Relaxed crystal structures

Ho2Cu2Sn (Cmmm), relaxed in r2SCAN:
{"group": "Cmmm", "cell": {"a": 4.269, "b": 13.556, "c": 3.586}, "sites": [["Ho", "4i", 0, 0.1326, 0], ["Cu", "4j", 0, 0.2977, 0.5], ["Sn", "2c", 0.5, 0, 0.5]]}

Pr2Cu2Ag (Cmmm), relaxed in r2SCAN:
{"group": "Cmmm", "cell": {"a": 4.127, "b": 14.313, "c": 3.81}, "sites": [["Pr", "4i", 0, 0.1271, 0], ["Cu", "4j", 0, 0.2972, 0.5], ["Ag", "2c", 0.5, 0, 0.5]]}

La2Cu2Pb (Cmmm), relaxed in r2SCAN:
{"group": "Cmmm", "cell": {"a": 4.495, "b": 14.445, "c": 3.834}, "sites": [["La", "4i", 0, 0.1315, 0], ["Cu", "4j", 0, 0.2925, 0.5], ["Pb", "2c", 0.5, 0, 0.5]]}

LiSr2Cu2 (Cmmm), relaxed in r2SCAN:
{"group": "Cmmm", "cell": {"a": 4.295, "b": 15.549, "c": 4.221}, "sites": [["Li", "2a", 0, 0, 0], ["Sr", "4j", 0, 0.362, 0.5], ["Cu", "4i", 0, 0.2118, 0]]}

Nd2Cu2Hg (Cmmm), relaxed in r2SCAN:
{"group": "Cmmm", "cell": {"a": 4.205, "b": 14.345, "c": 3.748}, "sites": [["Nd", "4i", 0, 0.1306, 0], ["Cu", "4j", 0, 0.2962, 0.5], ["Hg", "2c", 0.5, 0, 0.5]]}

Ca2Cu2Sn (Cmmm), relaxed in r2SCAN:
{"group": "Cmmm", "cell": {"a": 4.078, "b": 14.095, "c": 3.874}, "sites": [["Ca", "4i", 0, 0.1299, 0], ["Cu", "4j", 0, 0.2986, 0.5], ["Sn", "2c", 0.5, 0, 0.5]]}

Ca2Cu2Sn (C2/c), relaxed in r2SCAN:
{"group": "C2/c", "cell": {"a": 9.829, "b": 5.618, "c": 8.154, "beta": 104.06}, "sites": [["Ca", "8f", 0.1505, 0.144, 0.1504], ["Cu", "8f", 0.1415, 0.3572, 0.4983], ["Sn", "4e", 0, 0.6532, 0.25]]}
